Cs2HfCl4Br2 (I4/mmm)

Cs2HfCl4Br2 was built from Rb2ZrCl4Br2 (I4/m; itself a constructed crystal) by replacing Zr by Hf, then replacing Rb by Cs.

Our DFT code relaxed the cell in r2SCAN, with our DFT code's soft PAW datasets, plane waves to 500 eV, Gaussian smearing of 0.02 eV. That geometry also served for G0W0@PBE (ABINIT). A copy was also relaxed with PBEsol (our DFT code).

Computing times, on virtual CPUs of a shared AMD EPYC server
Method | k-points | One run
r2SCAN (our DFT code) | 5×5×5 | 61 s on 1 CPU
PBEsol (our DFT code) | 5×5×5 | 35 s on 1 CPU
r2SCAN+D3(BJ)-ATM (our DFT code) | 5×5×5 | 42 s on 1 CPU
TM (VASP) | 5×5×5 | not given
DD-RSH-CAM (VASP) | 3×3×3 | not given
HSE06 (VASP) | 2×2×2 | not given
G0W0@PBE (ABINIT) | 2×2×2 | not given
evGW0@r2SCAN (VASP) | 2×2×2 | not given
One run is the wall time to compute the 9-atom cell from scratch, at fixed geometry with those k-points, plus any analysis of its bands, orbitals and charges, which differs between methods. One run of DD-RSH-CAM (VASP) leaves out the run for its permittivity. Semilocal runs correct the energies, forces and stresses of HSE06 (VASP) for a coarse k-mesh, and a single run's time leaves them out.

The G0W0@PBE gap is rough, as its k-mesh is coarse. The formation energy's elemental references include the Br2 molecule.

The crystal is tetragonal (I4/mmm). Its primitive cell in POSCAR format:
Cs2HfCl4Br2
1.0
-3.7944 3.7944 5.2692
3.7944 -3.7944 5.2692
3.7944 3.7944 -5.2692
Cl Br Cs Hf
4 2 2 1
Direct
0.2287 0.2287 0.4574
0.7713 0.7713 0.5426
0.2287 0.7713 0
0.7713 0.2287 0
0.2491 0.2491 0
0.7509 0.7509 0
0.75 0.25 0.5
0.25 0.75 0.5
0 0 0

At 0 K, r2SCAN finds no imaginary vibration at the zone centre.

Property | r2SCAN | G0W0@PBE | PBEsol
Band gap (eV) | 4.10 | 6.27 | 3.58
Formation energy (eV/atom) | −2.245 | n/a | −2.009
Volume per atom (Å³) | 33.72 | n/a | 32.28
Mean static permittivity | 6.1 | n/a | 7.2
Bulk modulus (GPa) | n/a | n/a | 11
Long-wavelength refractive index | 1.70 | n/a | 1.78

In r2SCAN the gap is nearly direct; the valence edge is mainly Br p and Cl p; the conduction edge is mainly Hf d. The self-consistent evGW0@r2SCAN in the program VASP gives a band gap of 6.83 eV.